Relaxed structures from a DFT study of CoO(acac) adsorbed on Co(0001)

They can include metastable forms and reference structures, such as a clean host or a free molecule. Learned potentials proposed many of the starting structures, and made any amorphous part.

A slab (C5Co65H7O3, net moment 106.2 μB), relaxed in rev-vdW-DF2 with the first 32 atoms held:
80
Lattice="9.913 0 0 -4.9565 8.5849 0 0 0 25" pbc="T T F"
Co 0 1.431 6
Co 2.478 1.431 6
Co 4.957 1.431 6
Co 7.435 1.431 6
Co -1.239 3.577 6
Co 1.239 3.577 6
Co 3.717 3.577 6
Co 6.196 3.577 6
Co -2.478 5.723 6
Co 0 5.723 6
Co 2.478 5.723 6
Co 4.957 5.723 6
Co -3.717 7.87 6
Co -1.239 7.87 6
Co 1.239 7.87 6
Co 3.717 7.87 6
Co 1.239 0.715 8.001
Co 3.717 0.715 8.001
Co 6.196 0.715 8.001
Co 8.674 0.715 8.001
Co 0 2.862 8.001
Co 2.478 2.862 8.001
Co 4.957 2.862 8.001
Co 7.435 2.862 8.001
Co -1.239 5.008 8.001
Co 1.239 5.008 8.001
Co 3.717 5.008 8.001
Co 6.196 5.008 8.001
Co -2.478 7.154 8.001
Co 0 7.154 8.001
Co 2.478 7.154 8.001
Co 4.957 7.154 8.001
Co -0.003 1.426 10.023
Co 2.493 1.42 10.033
Co 4.962 1.421 10.023
Co -1.25 3.56 10.032
Co 1.239 3.578 10.017
Co 3.72 3.578 10.017
Co 0.001 5.734 10.033
Co 2.486 5.722 10.025
Co 4.971 5.719 10.039
Co -3.716 7.865 10.018
Co 3.719 7.87 10.024
Co 7.427 1.431 10.059
Co 6.215 3.587 10.065
Co -2.481 5.734 10.071
Co -1.228 7.86 10.065
Co 1.234 7.868 10.052
Co 1.207 0.744 11.948
Co 4.93 2.866 11.93
Co 6.19 0.701 12.012
Co 8.673 0.714 11.963
Co 3.713 0.754 12.025
Co 0.036 2.85 11.952
Co 2.48 2.874 11.952
Co -1.139 4.985 11.982
Co 1.274 4.999 11.952
Co 3.732 5 11.965
Co 2.509 7.135 11.958
Co 4.936 7.146 11.954
Co -2.539 7.271 12.035
Co 7.432 2.836 12.073
Co 6.164 5.016 12.099
Co 0.056 7.149 12.077
O -2.415 4.279 13.344
Co -2.002 5.991 13.903
C 0.021 8.345 13.893
C 3.581 0.261 13.992
O -2.373 7.9 13.959
H 5.727 0.568 14.061
C 0.407 7.149 14.649
H 2.512 7.7 14.65
H 2.292 1.803 14.784
H 4.036 2.189 14.869
C 3.293 1.383 14.962
O -0.423 6.261 15.028
H 2.159 6.015 15.164
C 1.807 7.054 15.194
H 3.326 0.988 15.995
H 1.783 7.375 16.251

A slab (C5Co65H7O3, net moment 106 μB), relaxed in rev-vdW-DF2 with the first 32 atoms held:
80
Lattice="9.913 0 0 -4.9565 8.5849 0 0 0 25" pbc="T T F"
Co 0 1.431 6
Co 2.478 1.431 6
Co 4.957 1.431 6
Co 7.435 1.431 6
Co -1.239 3.577 6
Co 1.239 3.577 6
Co 3.717 3.577 6
Co 6.196 3.577 6
Co -2.478 5.723 6
Co 0 5.723 6
Co 2.478 5.723 6
Co 4.957 5.723 6
Co -3.717 7.87 6
Co -1.239 7.87 6
Co 1.239 7.87 6
Co 3.717 7.87 6
Co 1.239 0.715 8.001
Co 3.717 0.715 8.001
Co 6.196 0.715 8.001
Co 8.674 0.715 8.001
Co 0 2.862 8.001
Co 2.478 2.862 8.001
Co 4.957 2.862 8.001
Co 7.435 2.862 8.001
Co -1.239 5.008 8.001
Co 1.239 5.008 8.001
Co 3.717 5.008 8.001
Co 6.196 5.008 8.001
Co -2.478 7.154 8.001
Co 0 7.154 8.001
Co 2.478 7.154 8.001
Co 4.957 7.154 8.001
Co 0.014 1.435 10.032
Co 7.437 1.41 10.034
Co -1.214 3.578 10.015
Co 1.238 3.568 10.045
Co 6.174 3.569 10.007
Co -2.487 5.717 10.036
Co 0.007 5.729 10.029
Co 2.474 5.71 10.026
Co 4.963 5.712 10.028
Co 3.717 7.843 9.996
Co -3.718 7.882 10.048
Co -1.234 7.869 10.034
Co 2.474 1.421 10.05
Co 4.98 1.44 10.105
Co 3.735 3.553 10.052
Co 1.246 7.889 10.061
Co 8.695 0.601 11.944
Co 7.426 2.933 11.873
Co 4.967 7.104 11.946
Co 3.7 0.711 11.965
Co 2.481 2.88 11.951
Co -1.232 5.035 11.957
Co 1.227 5.007 11.973
Co 3.692 5.018 11.957
Co 6.193 4.997 11.996
Co 2.48 7.125 11.966
Co -2.483 7.155 11.968
Co 0.001 7.152 11.971
Co 1.241 0.703 12.076
Co 6.228 0.708 12.149
Co -0.013 2.904 12.068
Co 4.939 2.903 12.173
O -0.166 1.466 13.327
Co 7.912 1.777 13.779
O 6.08 1.255 14.092
C 5.06 2.161 14.111
C 5.339 3.592 14.177
H 3.537 0.648 14.427
H 4.468 4.2 14.444
H 2.986 2.322 14.748
C 3.839 1.633 14.826
C 6.569 4.091 14.775
O 7.639 3.423 14.867
H 5.757 6.084 15.044
H -2.405 5.908 15.416
C 6.524 5.425 15.473
H 4.09 1.493 15.894
H 6.286 5.257 16.538

A slab (C5Co65H7O3, net moment 106.1 μB), relaxed in rev-vdW-DF2 with the first 32 atoms held:
80
Lattice="9.913 0 0 -4.9565 8.5849 0 0 0 25" pbc="T T F"
Co 0 1.431 6
Co 2.478 1.431 6
Co 4.957 1.431 6
Co 7.435 1.431 6
Co -1.239 3.577 6
Co 1.239 3.577 6
Co 3.717 3.577 6
Co 6.196 3.577 6
Co -2.478 5.723 6
Co 0 5.723 6
Co 2.478 5.723 6
Co 4.957 5.723 6
Co -3.717 7.87 6
Co -1.239 7.87 6
Co 1.239 7.87 6
Co 3.717 7.87 6
Co 1.239 0.715 8.001
Co 3.717 0.715 8.001
Co 6.196 0.715 8.001
Co 8.674 0.715 8.001
Co 0 2.862 8.001
Co 2.478 2.862 8.001
Co 4.957 2.862 8.001
Co 7.435 2.862 8.001
Co -1.239 5.008 8.001
Co 1.239 5.008 8.001
Co 3.717 5.008 8.001
Co 6.196 5.008 8.001
Co -2.478 7.154 8.001
Co 0 7.154 8.001
Co 2.478 7.154 8.001
Co 4.957 7.154 8.001
Co 2.481 1.428 10.032
Co 4.967 1.446 10.048
Co 7.446 1.403 9.995
Co -1.231 3.557 10.036
Co 6.192 3.582 10.031
Co -2.495 5.723 10.017
Co 0.03 5.714 10.008
Co 4.964 5.716 10.044
Co -3.716 7.875 10.029
Co -1.224 7.865 10.035
Co 1.24 7.858 10.027
Co 3.729 7.856 10.026
Co 0.004 1.45 10.061
Co 1.226 3.587 10.107
Co 3.732 3.568 10.05
Co 2.467 5.699 10.053
Co 6.194 0.666 11.945
Co 7.42 2.744 11.944
Co -1.222 5.08 11.877
Co 1.247 0.711 11.972
Co 3.732 0.717 11.966
Co 8.683 0.688 11.966
Co 2.502 2.856 11.963
Co 3.718 5.029 11.951
Co 0.004 7.146 11.991
Co -2.479 7.181 11.958
Co 2.506 7.164 11.956
Co 4.973 7.155 11.973
Co -0.025 2.852 12.148
Co 4.961 2.855 12.074
Co 6.208 5.052 12.066
Co 1.263 5.048 12.182
O 6.363 3.617 13.324
Co -1.714 3.912 13.778
O 0.114 3.382 14.092
C 1.137 4.285 14.118
C 0.863 5.713 14.199
H 2.659 2.763 14.4
H 1.736 6.319 14.466
H 3.214 4.432 14.746
C 2.361 3.743 14.817
C -0.368 6.218 14.787
O -1.442 5.555 14.872
H 0.456 8.206 15.058
H -1.303 8.047 15.394
C -0.325 7.556 15.476
H 2.115 3.583 15.883
H -0.112 7.395 16.547

A slab (C5Co65H7O3, net moment 106.3 μB), relaxed in rev-vdW-DF2 with the first 32 atoms held:
80
Lattice="9.913 0 0 -4.9565 8.5849 0 0 0 25" pbc="T T F"
Co 0 1.431 6
Co 2.478 1.431 6
Co 4.957 1.431 6
Co 7.435 1.431 6
Co -1.239 3.577 6
Co 1.239 3.577 6
Co 3.717 3.577 6
Co 6.196 3.577 6
Co -2.478 5.723 6
Co 0 5.723 6
Co 2.478 5.723 6
Co 4.957 5.723 6
Co -3.717 7.87 6
Co -1.239 7.87 6
Co 1.239 7.87 6
Co 3.717 7.87 6
Co 1.239 0.715 8.001
Co 3.717 0.715 8.001
Co 6.196 0.715 8.001
Co 8.674 0.715 8.001
Co 0 2.862 8.001
Co 2.478 2.862 8.001
Co 4.957 2.862 8.001
Co 7.435 2.862 8.001
Co -1.239 5.008 8.001
Co 1.239 5.008 8.001
Co 3.717 5.008 8.001
Co 6.196 5.008 8.001
Co -2.478 7.154 8.001
Co 0 7.154 8.001
Co 2.478 7.154 8.001
Co 4.957 7.154 8.001
Co 2.49 1.405 9.997
Co 7.442 1.426 10.03
Co 1.236 3.584 10.03
Co -2.468 5.717 10.027
Co 2.479 5.715 10.05
Co 4.967 5.72 10.008
Co -3.712 7.859 10.028
Co -1.224 7.859 10.034
Co 1.246 7.868 10.034
Co 3.727 7.869 10.031
Co 0.013 1.445 10.051
Co 4.96 1.45 10.071
Co -1.226 3.572 10.052
Co 3.732 3.567 10.065
Co 6.184 3.563 10.067
Co 0.013 5.714 10.053
Co 2.463 2.747 11.938
Co 1.237 0.659 11.956
Co 3.726 0.683 11.968
Co 6.209 0.71 11.973
Co 8.684 0.719 11.971
Co 7.455 2.859 11.961
Co -1.262 5.028 11.97
Co 6.214 5.028 11.953
Co 3.757 5.079 11.979
Co -2.469 7.15 11.972
Co 0.016 7.156 11.977
Co 2.485 7.178 11.975
Co 4.955 7.159 11.97
Co -0.012 2.851 12.074
Co 1.252 5.065 12.072
Co 4.962 2.864 12.175
O 1.358 3.605 13.28
Co 3.163 3.815 13.834
O 4.908 3.244 14.24
H 7.589 3.449 14.504
H 6.979 1.913 15.138
C 6.998 2.998 15.328
C 5.612 3.55 15.298
O 2.889 4.694 15.526
H 7.506 3.204 16.277
C 5.114 4.347 16.325
C 3.811 4.895 16.386
H 3.271 6.811 17.145
H 5.789 4.563 17.152
C 3.439 5.794 17.535
H 2.489 5.457 17.974
H 4.214 5.832 18.308

A slab (C5Co65H7O3, net moment 106.2 μB), relaxed in rev-vdW-DF2 with the first 32 atoms held:
80
Lattice="9.913 0 0 -4.9565 8.5849 0 0 0 25" pbc="T T F"
Co 0 1.431 6
Co 2.478 1.431 6
Co 4.957 1.431 6
Co 7.435 1.431 6
Co -1.239 3.577 6
Co 1.239 3.577 6
Co 3.717 3.577 6
Co 6.196 3.577 6
Co -2.478 5.723 6
Co 0 5.723 6
Co 2.478 5.723 6
Co 4.957 5.723 6
Co -3.717 7.87 6
Co -1.239 7.87 6
Co 1.239 7.87 6
Co 3.717 7.87 6
Co 1.239 0.715 8.001
Co 3.717 0.715 8.001
Co 6.196 0.715 8.001
Co 8.674 0.715 8.001
Co 0 2.862 8.001
Co 2.478 2.862 8.001
Co 4.957 2.862 8.001
Co 7.435 2.862 8.001
Co -1.239 5.008 8.001
Co 1.239 5.008 8.001
Co 3.717 5.008 8.001
Co 6.196 5.008 8.001
Co -2.478 7.154 8.001
Co 0 7.154 8.001
Co 2.478 7.154 8.001
Co 4.957 7.154 8.001
Co -0.003 1.425 10.023
Co 2.494 1.418 10.034
Co 4.963 1.42 10.024
Co -1.25 3.559 10.032
Co 1.239 3.576 10.017
Co 3.721 3.577 10.017
Co 0.001 5.732 10.033
Co 2.487 5.721 10.024
Co 4.971 5.718 10.039
Co -3.716 7.864 10.018
Co 3.719 7.869 10.024
Co 7.427 1.429 10.058
Co 6.215 3.586 10.064
Co -2.481 5.733 10.071
Co -1.228 7.859 10.065
Co 1.234 7.866 10.051
Co 1.208 0.743 11.949
Co 4.93 2.864 11.931
Co 6.192 0.698 12.012
Co 8.674 0.712 11.963
Co 3.715 0.751 12.028
Co 0.037 2.849 11.952
Co 2.48 2.872 11.953
Co -1.14 4.983 11.981
Co 1.274 4.997 11.951
Co 3.732 4.998 11.964
Co 2.51 7.133 11.957
Co 4.936 7.144 11.955
Co -2.539 7.27 12.035
Co 7.432 2.833 12.072
Co 6.163 5.013 12.099
Co 0.057 7.146 12.075
O -2.418 4.273 13.344
Co -2.012 5.985 13.902
C 0.026 8.324 13.898
C 3.59 0.249 13.995
O -2.37 7.894 13.959
H 5.737 0.542 14.067
C 0.405 7.122 14.647
H 2.515 7.653 14.641
H 2.31 1.795 14.794
H 4.055 2.173 14.876
C 3.309 1.37 14.969
O -0.431 6.24 15.027
H 2.149 5.966 15.139
C 1.808 7.008 15.183
H 3.343 0.971 16.001
H 1.793 7.316 16.244
